Relaxed structures: C2/m CuAl(10-1) on P63/mmc Ru(10-11)

2 cells of CuAl(10-1) on 6 of Ru(10-11), with [010] along [1-210]; the film is strained by −0.3% and −0.7% in the plane and +0.5% along its normal. The learned potential PET-MAD placed the film on the substrate, for up to three pairs of terminations. DFT then relaxed up to 6 Å on each side of the interface, with the rest of the substrate held and the rest of the film rigid, and the same atoms of each slab alone.

The interface (40 Al, 40 Cu and 72 Ru atoms), relaxed in r2SCAN+rVV10:
152
Lattice="-8.0975 0 0 0 -9.7305 0 0 0 38.4" pbc="T T F"
Ru -5.4 -5.038 6.888
Ru -2.7 -5.038 6.888
Ru -0.001 -5.038 6.888
Ru -6.749 -0.173 6.888
Ru -4.05 -0.173 6.888
Ru -1.351 -0.173 6.888
Ru -6.748 -7.259 7.172
Ru -4.049 -7.259 7.172
Ru -1.35 -7.259 7.172
Ru -5.398 -2.393 7.172
Ru -2.699 -2.393 7.172
Ru 0 -2.393 7.172
Ru -5.4 -8.813 8.844
Ru -2.701 -8.813 8.844
Ru -0.002 -8.813 8.844
Ru -6.75 -3.947 8.844
Ru -4.051 -3.947 8.844
Ru -1.352 -3.947 8.844
Ru -5.399 -6.187 9.148
Ru -2.7 -6.187 9.148
Ru 0 -6.187 9.148
Ru -6.748 -1.321 9.148
Ru -4.049 -1.321 9.148
Ru -1.35 -1.321 9.148
Ru -6.749 -7.674 10.897
Ru -4.049 -7.674 10.897
Ru -1.35 -7.674 10.897
Ru -5.399 -2.808 10.897
Ru -2.7 -2.808 10.897
Ru -0.001 -2.808 10.897
Ru -6.748 -5.054 11.234
Ru -4.049 -5.054 11.234
Ru -1.35 -5.054 11.234
Ru -5.399 -0.189 11.234
Ru -2.7 -0.189 11.234
Ru -0.001 -0.189 11.234
Ru -8.096 -6.549 12.943
Ru -5.4 -6.547 12.921
Ru -2.697 -6.545 12.938
Ru -6.747 -1.678 12.947
Ru -4.044 -1.681 12.947
Ru -1.348 -1.677 12.927
Ru -6.751 -8.795 13.268
Ru -4.047 -8.802 13.268
Ru -1.349 -8.805 13.268
Ru -5.398 -3.936 13.256
Ru -2.682 -3.927 13.254
Ru -0.003 -3.926 13.262
Ru -1.345 -5.453 15.03
Ru -6.734 -5.41 14.989
Ru -4.05 -5.411 14.955
Ru -8.086 -0.49 14.991
Ru -5.398 -0.525 15.003
Ru -2.697 -0.497 15.001
Ru -5.399 -7.68 15.311
Ru -2.692 -7.663 15.34
Ru -6.728 -2.787 15.347
Ru -1.339 -2.812 15.28
Ru -0.01 -7.663 15.362
Ru -4.057 -2.775 15.353
Ru -2.706 -4.314 16.921
Ru -4.05 -9.154 17.023
Ru -8.087 -4.346 16.974
Ru -5.358 -4.325 17.025
Ru -6.727 -9.176 17.054
Ru -1.344 -9.15 17.119
Ru -0.019 -1.669 17.238
Ru -6.702 -6.585 17.284
Ru -4.102 -6.569 17.264
Ru -2.679 -1.658 17.25
Ru -5.335 -1.62 17.38
Ru -1.4 -6.601 17.517
Al -1.405 -3.232 18.71
Al -6.675 -3.133 18.72
Cu -7.796 -7.985 19.133
Al -3.525 -4.991 19.125
Cu -3.344 -8.001 19.171
Al -7.826 -5.416 19.198
Al -3.616 -0.804 19.387
Al -7.658 -0.692 19.437
Al -5.509 -6.786 19.572
Cu -5.612 -9.152 20.1
Cu -1.559 -9.198 20.285
Al -1.612 -6.801 20.317
Cu -5.615 -1.88 20.471
Cu -5.665 -4.488 20.598
Cu -1.624 -1.844 20.603
Cu -1.619 -4.422 20.832
Al -7.666 -3.113 21.279
Al -3.651 -3.092 21.261
Cu -3.655 -5.752 21.487
Al -7.582 -8.267 21.604
Al -3.681 -8.284 21.6
Cu -7.689 -5.753 21.581
Al -5.643 -0.368 22.445
Al -1.584 -0.309 22.526
Cu -5.647 -2.967 22.749
Cu -1.603 -2.922 22.812
Al -5.648 -5.646 22.966
Al -1.613 -5.647 23.073
Cu -7.666 -4.297 23.694
Cu -3.632 -4.303 23.686
Cu -7.654 -6.813 23.824
Cu -3.643 -6.815 23.799
Al -7.656 -1.917 23.837
Al -3.633 -1.92 23.838
Cu -7.653 -9.282 23.88
Cu -3.63 -9.283 23.878
Al -5.646 -8.005 24.62
Al -1.597 -8.005 24.62
Cu -5.646 -0.89 24.924
Cu -1.597 -0.89 24.924
Al -5.646 -3.468 25.136
Al -1.597 -3.468 25.136
Al -7.67 -5.298 25.904
Al -3.621 -5.298 25.904
Cu -7.67 -7.877 26.116
Cu -3.621 -7.877 26.116
Al -7.67 -0.761 26.42
Al -3.621 -0.761 26.42
Cu -5.646 -9.178 27.022
Cu -1.597 -9.178 27.022
Cu -5.647 -1.974 27.186
Cu -1.599 -1.974 27.186
Al -5.645 -6.825 27.264
Al -1.596 -6.825 27.264
Cu -5.646 -4.446 27.389
Cu -1.598 -4.446 27.389
Al -7.67 -3.08 28.083
Al -3.621 -3.08 28.083
Cu -7.671 -5.794 28.243
Cu -3.622 -5.794 28.243
Al -7.672 -8.399 28.527
Al -3.623 -8.399 28.527
Al -5.646 -0.551 29.201
Al -1.598 -0.551 29.201
Cu -5.647 -3.001 29.674
Cu -1.598 -3.001 29.674
Al -5.645 -5.579 29.882
Al -1.597 -5.579 29.882
Cu -7.67 -4.343 30.266
Cu -3.621 -4.343 30.266
Cu -7.671 -6.849 30.497
Cu -3.622 -6.849 30.497
Cu -7.67 -9.351 30.744
Cu -3.622 -9.351 30.744
Al -7.671 -2.037 30.866
Al -3.622 -2.037 30.866
Al -5.647 -8.07 31.068
Al -1.598 -8.07 31.068
Cu -5.647 -0.831 31.562
Cu -1.598 -0.831 31.562

The strained slab of C2/m CuAl(10-1) alone (40 Al and 40 Cu atoms), relaxed in r2SCAN+rVV10:
80
Lattice="-8.0975 0 0 0 -9.7305 0 0 0 26.88" pbc="T T F"
Al -1.7 -3.439 6.912
Al -7.095 -2.94 7.03
Al -3.57 -5.281 7.395
Al -7.711 -5.403 7.466
Cu -7.651 -7.84 7.769
Cu -3.596 -7.836 7.758
Al -7.654 -0.583 8.062
Al -3.572 -0.64 8.281
Al -5.613 -6.741 8.541
Al -1.596 -6.771 8.561
Cu -5.616 -9.114 8.703
Cu -1.557 -9.128 8.722
Cu -5.659 -4.362 8.765
Cu -5.654 -1.87 8.806
Cu -1.528 -1.899 8.841
Cu -1.542 -4.469 9.156
Al -3.604 -3.153 9.485
Al -7.642 -3.163 9.712
Cu -3.624 -5.709 9.92
Cu -7.616 -5.759 9.971
Al -7.634 -8.241 10.17
Al -3.613 -8.216 10.163
Al -5.64 -0.393 10.884
Al -1.56 -0.385 10.9
Cu -5.597 -3.019 11.1
Cu -1.589 -2.962 11.159
Al -1.568 -5.665 11.438
Al -5.62 -5.647 11.395
Cu -7.641 -4.307 12.104
Cu -3.592 -4.302 12.09
Cu -3.6 -6.796 12.248
Al -7.63 -1.942 12.235
Al -3.605 -1.938 12.2
Cu -7.634 -6.805 12.267
Cu -7.643 -9.312 12.367
Cu -3.597 -9.307 12.363
Al -5.618 -8.008 13.021
Al -1.569 -8.008 13.021
Cu -5.618 -0.892 13.325
Cu -1.569 -0.892 13.325
Al -5.618 -3.47 13.537
Al -1.569 -3.47 13.537
Al -7.643 -5.3 14.306
Al -3.594 -5.3 14.306
Cu -7.643 -7.879 14.518
Cu -3.594 -7.879 14.518
Al -7.643 -0.763 14.822
Al -3.594 -0.763 14.822
Cu -5.618 -9.18 15.424
Cu -1.57 -9.18 15.424
Cu -5.62 -1.976 15.588
Cu -1.571 -1.976 15.588
Al -5.617 -6.827 15.666
Al -1.569 -6.827 15.666
Cu -5.619 -4.448 15.791
Cu -1.57 -4.448 15.791
Al -7.642 -3.083 16.485
Al -3.594 -3.083 16.485
Cu -7.643 -5.797 16.645
Cu -3.595 -5.797 16.645
Al -7.644 -8.401 16.929
Al -3.595 -8.401 16.929
Al -5.619 -0.553 17.603
Al -1.57 -0.553 17.603
Cu -5.619 -3.003 18.075
Cu -1.57 -3.003 18.075
Al -5.618 -5.581 18.284
Al -1.569 -5.581 18.284
Cu -7.642 -4.345 18.668
Cu -3.594 -4.345 18.668
Cu -7.643 -6.852 18.899
Cu -3.594 -6.852 18.899
Cu -7.643 -9.353 19.146
Cu -3.594 -9.353 19.146
Al -7.643 -2.039 19.267
Al -3.595 -2.039 19.267
Al -5.619 -8.072 19.47
Al -1.571 -8.072 19.47
Cu -5.619 -0.833 19.963
Cu -1.57 -0.833 19.963

The interface (40 Al, 40 Cu and 72 Ru atoms), relaxed in r2SCAN+rVV10:
152
Lattice="-8.0975 0 0 0 -9.7305 0 0 0 38.4" pbc="T T F"
Ru -5.4 -5.038 6.946
Ru -2.7 -5.038 6.946
Ru -0.001 -5.038 6.946
Ru -6.749 -0.173 6.946
Ru -4.05 -0.173 6.946
Ru -1.351 -0.173 6.946
Ru -6.748 -7.259 7.23
Ru -4.049 -7.259 7.23
Ru -1.35 -7.259 7.23
Ru -5.398 -2.393 7.23
Ru -2.699 -2.393 7.23
Ru 0 -2.393 7.23
Ru -5.4 -8.813 8.902
Ru -2.701 -8.813 8.902
Ru -0.002 -8.813 8.902
Ru -6.75 -3.947 8.902
Ru -4.051 -3.947 8.902
Ru -1.352 -3.947 8.902
Ru -5.399 -6.187 9.206
Ru -2.7 -6.187 9.206
Ru 0 -6.187 9.206
Ru -6.748 -1.321 9.206
Ru -4.049 -1.321 9.206
Ru -1.35 -1.321 9.206
Ru -6.749 -7.674 10.955
Ru -4.049 -7.674 10.955
Ru -1.35 -7.674 10.955
Ru -5.399 -2.808 10.955
Ru -2.7 -2.808 10.955
Ru -0.001 -2.808 10.955
Ru -6.748 -5.054 11.292
Ru -4.049 -5.054 11.292
Ru -1.35 -5.054 11.292
Ru -5.399 -0.189 11.292
Ru -2.7 -0.189 11.292
Ru -0.001 -0.189 11.292
Ru -5.399 -6.54 13.004
Ru -2.7 -6.54 13.004
Ru -0.001 -6.541 12.975
Ru -6.741 -1.679 13.014
Ru -4.049 -1.674 12.994
Ru -1.358 -1.679 13.014
Ru -6.745 -8.802 13.312
Ru -4.049 -8.805 13.321
Ru -1.354 -8.802 13.312
Ru -5.395 -3.92 13.328
Ru -2.704 -3.92 13.328
Ru -0.001 -3.925 13.325
Ru -6.752 -5.384 15.031
Ru -4.05 -5.393 15.041
Ru -1.347 -5.384 15.031
Ru -0.001 -0.556 15.021
Ru -5.398 -0.505 15.065
Ru -2.701 -0.505 15.066
Ru -0.001 -7.693 15.314
Ru -5.388 -7.646 15.401
Ru -2.711 -7.645 15.401
Ru -6.752 -2.787 15.445
Ru -4.05 -2.781 15.413
Ru -1.347 -2.787 15.445
Ru -6.783 -9.197 17.043
Ru -1.316 -9.197 17.043
Ru -5.391 -4.34 17.042
Ru -2.708 -4.34 17.042
Ru -4.05 -9.11 17.172
Ru -0.001 -4.314 17.154
Ru -6.827 -6.599 17.262
Ru -1.272 -6.599 17.262
Ru -5.317 -1.61 17.397
Ru -2.782 -1.61 17.397
Ru -0.001 -1.623 17.448
Ru -4.05 -6.542 17.472
Al -1.565 -3.084 18.85
Al -6.534 -3.084 18.85
Al -5.844 -8.159 19.082
Al -2.256 -8.16 19.082
Cu -6.029 -5.578 19.291
Cu -2.071 -5.579 19.291
Al -4.05 -4.356 19.27
Cu -0.002 -9.582 19.5
Cu -0.001 -7.118 19.737
Cu -4.05 -9.512 19.955
Cu -4.05 -6.844 20.105
Cu -4.051 -2.185 20.072
Al -0.001 -4.766 20.172
Cu -0.001 -2.271 20.488
Al -6.101 -0.899 20.685
Al -2 -0.9 20.684
Cu -6.03 -3.661 21.149
Cu -2.07 -3.661 21.149
Al -6.051 -6.215 21.518
Al -2.049 -6.215 21.518
Al -0.001 -8.057 22.006
Al -4.05 -8.064 22.116
Cu -4.05 -0.89 22.284
Cu -0.002 -0.793 22.364
Al -4.05 -3.526 22.574
Al -0.002 -3.53 22.726
Cu -6.07 -2.2 23.27
Cu -2.03 -2.199 23.27
Al -6.065 -9.57 23.409
Al -2.036 -9.57 23.408
Cu -6.057 -4.687 23.485
Cu -2.044 -4.687 23.485
Cu -6.09 -7.234 23.638
Cu -2.01 -7.234 23.639
Al -4.05 -5.91 24.243
Al -0.002 -5.91 24.243
Cu -4.05 -8.525 24.547
Cu -0.002 -8.525 24.547
Al -4.05 -1.373 24.759
Al -0.002 -1.373 24.759
Al -6.075 -3.203 25.527
Al -2.026 -3.203 25.527
Cu -6.075 -5.782 25.739
Cu -2.026 -5.782 25.739
Al -6.075 -8.397 26.044
Al -2.026 -8.397 26.044
Cu -4.051 -7.079 26.666
Cu -0.002 -7.079 26.666
Cu -4.052 -9.597 26.802
Cu -0.004 -9.597 26.802
Al -4.049 -4.727 26.9
Al -0.001 -4.727 26.9
Cu -4.051 -2.369 26.97
Cu -0.003 -2.369 26.97
Al -6.075 -1.021 27.659
Al -2.027 -1.021 27.659
Cu -6.075 -3.642 27.942
Cu -2.026 -3.642 27.942
Al -6.075 -6.285 28.154
Al -2.026 -6.285 28.154
Al -4.05 -8.169 28.862
Al -0.002 -8.169 28.862
Cu -4.051 -0.923 29.088
Cu -0.003 -0.923 29.088
Al -4.05 -3.509 29.544
Al -0.001 -3.509 29.544
Cu -6.075 -4.782 30.163
Cu -2.026 -4.782 30.163
Cu -6.076 -2.262 30.167
Cu -2.027 -2.262 30.167
Cu -6.075 -7.266 30.371
Cu -2.026 -7.266 30.371
Al -6.075 -9.646 30.48
Al -2.027 -9.646 30.48
Al -4.05 -6.011 30.768
Al -0.002 -6.011 30.768
Cu -4.051 -8.559 31.257
Cu -0.003 -8.559 31.257
Al -4.052 -1.399 31.501
Al -0.003 -1.399 31.501

The strained slab of C2/m CuAl(10-1) alone (40 Al and 40 Cu atoms), relaxed in r2SCAN+rVV10:
80
Lattice="-8.0975 0 0 0 -9.7305 0 0 0 25.92" pbc="T T F"
Al -6.075 -3.144 6.548
Al -2.031 -3.144 6.548
Cu -6.076 -5.701 6.791
Cu -2.03 -5.701 6.791
Al -6.078 -8.231 7.277
Al -2.028 -8.231 7.277
Al -4.053 -4.608 7.586
Al -0.004 -4.607 7.576
Cu -4.053 -6.995 7.709
Cu -0.004 -6.994 7.709
Cu -4.053 -9.477 7.905
Cu -0.004 -9.478 7.905
Cu -4.053 -2.267 7.932
Cu -0.004 -2.268 7.935
Al -6.077 -1.028 8.55
Al -2.029 -1.028 8.55
Cu -6.077 -3.601 8.995
Cu -2.029 -3.601 8.995
Al -6.079 -6.088 9.199
Al -2.027 -6.088 9.199
Al -4.053 -7.953 9.931
Al -0.004 -7.954 9.931
Cu -4.053 -0.886 10.146
Cu -0.004 -0.885 10.147
Al -4.053 -3.508 10.412
Al -0.004 -3.509 10.409
Cu -6.077 -2.171 11.13
Cu -2.028 -2.171 11.13
Al -6.077 -9.537 11.211
Al -2.029 -9.537 11.211
Cu -6.077 -4.663 11.287
Cu -2.028 -4.663 11.287
Cu -6.077 -7.175 11.404
Cu -2.028 -7.175 11.404
Al -4.053 -5.875 12.06
Al -0.004 -5.875 12.06
Cu -4.053 -8.49 12.364
Cu -0.004 -8.49 12.364
Al -4.053 -1.338 12.576
Al -0.004 -1.338 12.576
Al -6.077 -3.168 13.345
Al -2.028 -3.168 13.345
Cu -6.077 -5.746 13.557
Cu -2.028 -5.746 13.557
Al -6.077 -8.361 13.861
Al -2.028 -8.361 13.861
Cu -4.053 -7.044 14.484
Cu -0.004 -7.044 14.484
Cu -4.055 -9.562 14.619
Cu -0.006 -9.562 14.619
Al -4.052 -4.692 14.717
Al -0.003 -4.692 14.717
Cu -4.053 -2.333 14.787
Cu -0.005 -2.333 14.787
Al -6.078 -0.985 15.476
Al -2.029 -0.985 15.476
Cu -6.078 -3.606 15.759
Cu -2.029 -3.606 15.759
Al -6.077 -6.249 15.971
Al -2.028 -6.249 15.971
Al -4.052 -8.134 16.68
Al -0.004 -8.134 16.68
Cu -4.053 -0.888 16.905
Cu -0.005 -0.888 16.905
Al -4.052 -3.474 17.362
Al -0.003 -3.474 17.362
Cu -6.077 -4.747 17.98
Cu -2.028 -4.747 17.98
Cu -6.078 -2.227 17.985
Cu -2.029 -2.227 17.985
Cu -6.077 -7.231 18.188
Cu -2.028 -7.231 18.188
Al -6.078 -9.61 18.297
Al -2.029 -9.61 18.297
Al -4.053 -5.975 18.585
Al -0.004 -5.975 18.585
Cu -4.054 -8.524 19.075
Cu -0.005 -8.524 19.075
Al -4.054 -1.364 19.319
Al -0.005 -1.364 19.319

The interface (40 Al, 40 Cu and 72 Ru atoms), relaxed in r2SCAN+rVV10:
152
Lattice="-8.0975 0 0 0 -9.7305 0 0 0 38.4" pbc="T T F"
Ru -5.4 -5.038 6.798
Ru -2.7 -5.038 6.798
Ru -0.001 -5.038 6.798
Ru -6.749 -0.173 6.798
Ru -4.05 -0.173 6.798
Ru -1.351 -0.173 6.798
Ru -6.748 -7.259 7.082
Ru -4.049 -7.259 7.082
Ru -1.35 -7.259 7.082
Ru -5.398 -2.393 7.082
Ru -2.699 -2.393 7.082
Ru 0 -2.393 7.082
Ru -5.4 -8.813 8.754
Ru -2.701 -8.813 8.754
Ru -0.002 -8.813 8.754
Ru -6.75 -3.947 8.754
Ru -4.051 -3.947 8.754
Ru -1.352 -3.947 8.754
Ru -5.399 -6.187 9.058
Ru -2.7 -6.187 9.058
Ru 0 -6.187 9.058
Ru -6.748 -1.321 9.058
Ru -4.049 -1.321 9.058
Ru -1.35 -1.321 9.058
Ru -6.749 -7.674 10.808
Ru -4.049 -7.674 10.808
Ru -1.35 -7.674 10.808
Ru -5.399 -2.808 10.808
Ru -2.7 -2.808 10.808
Ru -0.001 -2.808 10.808
Ru -6.748 -5.054 11.144
Ru -4.049 -5.054 11.144
Ru -1.35 -5.054 11.144
Ru -5.399 -0.189 11.144
Ru -2.7 -0.189 11.144
Ru -0.001 -0.189 11.144
Ru -5.397 -6.539 12.825
Ru -6.755 -1.697 12.841
Ru -2.698 -6.532 12.857
Ru -0.003 -6.535 12.851
Ru -4.039 -1.696 12.852
Ru -1.355 -1.687 12.858
Ru -6.75 -8.804 13.154
Ru -4.035 -8.808 13.157
Ru -1.351 -8.806 13.165
Ru -5.393 -3.928 13.194
Ru -2.697 -3.926 13.193
Ru -0.016 -3.924 13.2
Ru -5.385 -0.579 14.834
Ru -6.748 -5.375 14.925
Ru -4.034 -5.365 14.934
Ru -2.686 -0.548 14.93
Ru -0.015 -0.542 14.887
Ru -1.365 -5.369 14.955
Ru -5.384 -7.673 15.126
Ru -2.683 -7.607 15.216
Ru -0.005 -7.624 15.204
Ru -6.765 -2.816 15.278
Ru -4.047 -2.814 15.32
Ru -1.359 -2.804 15.357
Ru -6.7 -9.225 16.755
Ru -4.077 -9.206 16.758
Ru -1.339 -9.159 16.851
Ru -8.083 -4.35 17.002
Ru -5.414 -4.292 16.979
Ru -6.653 -6.641 17.117
Ru -4.093 -6.594 17.14
Ru -2.702 -4.29 17.086
Ru -5.428 -1.682 17.226
Ru -1.324 -6.562 17.308
Ru -0.025 -1.642 17.266
Ru -2.743 -1.638 17.577
Cu -3.002 -8.376 18.759
Cu -7.36 -8.338 18.847
Al -6.94 -3.144 18.914
Al -5.174 -9.599 19.044
Al -3.039 -5.918 19.245
Al -1.096 -0.033 19.233
Al -7.218 -5.835 19.338
Cu -1.081 -4.612 19.415
Cu -5.176 -7.202 19.498
Cu -5.067 -4.647 19.561
Cu -0.968 -2.253 19.71
Cu -4.98 -2.118 19.748
Cu -1.117 -7.291 19.792
Al -3.029 -3.348 20.134
Cu -7.101 -0.903 20.491
Cu -3.055 -0.797 20.523
Al -7.094 -8.103 21.111
Al -3.205 -8.067 21.07
Al -5.122 -6.113 21.645
Al -1.044 -6.062 21.704
Cu -5.084 -3.523 21.797
Cu -1.04 -3.544 21.808
Al -5.1 -0.902 22.026
Al -1.027 -0.946 22.042
Cu -7.107 -2.233 22.806
Cu -3.071 -2.226 22.8
Al -7.105 -4.588 22.859
Al -3.079 -4.579 22.924
Cu -7.117 -9.534 23.024
Cu -3.064 -9.525 22.992
Cu -7.111 -6.948 23.206
Cu -3.079 -6.945 23.179
Al -5.092 -8.305 23.742
Al -1.045 -8.296 23.729
Cu -5.094 -5.655 24.066
Cu -1.045 -5.655 24.066
Al -5.094 -3.076 24.278
Al -1.045 -3.076 24.278
Al -7.118 -1.246 25.046
Al -3.07 -1.246 25.046
Cu -7.118 -8.399 25.259
Cu -3.07 -8.399 25.259
Al -7.118 -5.783 25.562
Al -3.07 -5.783 25.562
Cu -5.094 -7.102 26.259
Cu -1.045 -7.102 26.259
Cu -5.096 -4.59 26.34
Cu -1.047 -4.59 26.34
Al -5.093 -9.451 26.371
Al -1.044 -9.451 26.371
Cu -5.095 -2.084 26.51
Cu -1.046 -2.084 26.51
Al -7.118 -3.451 27.174
Al -3.07 -3.451 27.174
Cu -7.119 -0.748 27.422
Cu -3.07 -0.748 27.422
Al -7.119 -7.902 27.702
Al -3.07 -7.902 27.702
Al -5.096 -6.03 28.43
Al -1.047 -6.03 28.43
Cu -5.095 -3.537 28.666
Cu -1.046 -3.537 28.666
Al -5.095 -0.891 29.004
Al -1.046 -0.891 29.004
Cu -7.121 -2.227 29.447
Cu -3.072 -2.227 29.447
Cu -7.12 -9.391 29.757
Cu -3.071 -9.391 29.757
Cu -7.119 -6.899 29.912
Cu -3.07 -6.899 29.912
Al -7.12 -4.514 30.062
Al -3.071 -4.514 30.062
Al -5.096 -8.177 30.425
Al -1.047 -8.177 30.425
Cu -5.095 -5.59 30.818
Cu -1.046 -5.59 30.818
Al -5.096 -2.993 31.163
Al -1.047 -2.993 31.163
Al -7.123 -1.195 31.653
Al -3.074 -1.195 31.653

The strained slab of C2/m CuAl(10-1) alone (40 Al and 40 Cu atoms), relaxed in r2SCAN+rVV10:
80
Lattice="-8.0975 0 0 0 -9.7305 0 0 0 26.88" pbc="T T F"
Cu -7.13 -8.399 6.947
Cu -3.081 -8.4 6.948
Al -7.13 -5.893 7.363
Al -3.081 -5.893 7.364
Al -5.105 -9.564 7.664
Al -1.056 -9.564 7.664
Cu -5.105 -7.171 7.729
Cu -1.056 -7.171 7.729
Cu -5.105 -4.687 7.957
Cu -1.056 -4.687 7.957
Cu -5.105 -2.175 8.195
Cu -1.056 -2.176 8.194
Al -7.129 -3.423 8.593
Al -3.08 -3.422 8.593
Cu -7.129 -0.837 8.802
Cu -3.081 -0.837 8.802
Al -7.13 -8.102 9.29
Al -3.08 -8.102 9.29
Al -5.105 -6.226 9.958
Al -1.056 -6.226 9.959
Cu -5.105 -3.631 10.208
Cu -1.056 -3.631 10.208
Al -5.105 -0.897 10.39
Al -1.056 -0.897 10.39
Cu -7.129 -2.263 11.082
Cu -3.081 -2.263 11.082
Al -7.129 -4.652 11.201
Al -3.08 -4.652 11.201
Cu -7.129 -9.535 11.3
Cu -3.08 -9.535 11.3
Cu -7.129 -7.005 11.45
Cu -3.08 -7.005 11.45
Al -5.105 -8.328 12.04
Al -1.056 -8.328 12.04
Cu -5.105 -5.685 12.367
Cu -1.056 -5.685 12.367
Al -5.105 -3.107 12.58
Al -1.056 -3.107 12.58
Al -7.129 -1.277 13.348
Al -3.08 -1.277 13.348
Cu -7.129 -8.429 13.56
Cu -3.08 -8.429 13.56
Al -7.129 -5.814 13.864
Al -3.08 -5.814 13.864
Cu -5.105 -7.132 14.56
Cu -1.056 -7.132 14.56
Cu -5.106 -4.62 14.642
Cu -1.058 -4.62 14.642
Al -5.104 -9.481 14.673
Al -1.055 -9.481 14.673
Cu -5.106 -2.115 14.812
Cu -1.057 -2.115 14.812
Al -7.129 -3.481 15.476
Al -3.08 -3.481 15.476
Cu -7.129 -0.778 15.724
Cu -3.081 -0.778 15.724
Al -7.13 -7.932 16.004
Al -3.081 -7.932 16.004
Al -5.107 -6.06 16.732
Al -1.058 -6.06 16.732
Cu -5.106 -3.567 16.968
Cu -1.057 -3.567 16.968
Al -5.106 -0.921 17.306
Al -1.057 -0.921 17.306
Cu -7.132 -2.257 17.749
Cu -3.083 -2.257 17.749
Cu -7.131 -9.421 18.059
Cu -3.082 -9.421 18.059
Cu -7.13 -6.929 18.213
Cu -3.081 -6.929 18.213
Al -7.131 -4.545 18.364
Al -3.082 -4.545 18.364
Al -5.107 -8.207 18.726
Al -1.058 -8.207 18.726
Cu -5.106 -5.62 19.12
Cu -1.057 -5.62 19.12
Al -5.106 -3.023 19.464
Al -1.058 -3.023 19.464
Al -7.134 -1.225 19.955
Al -3.085 -1.225 19.955
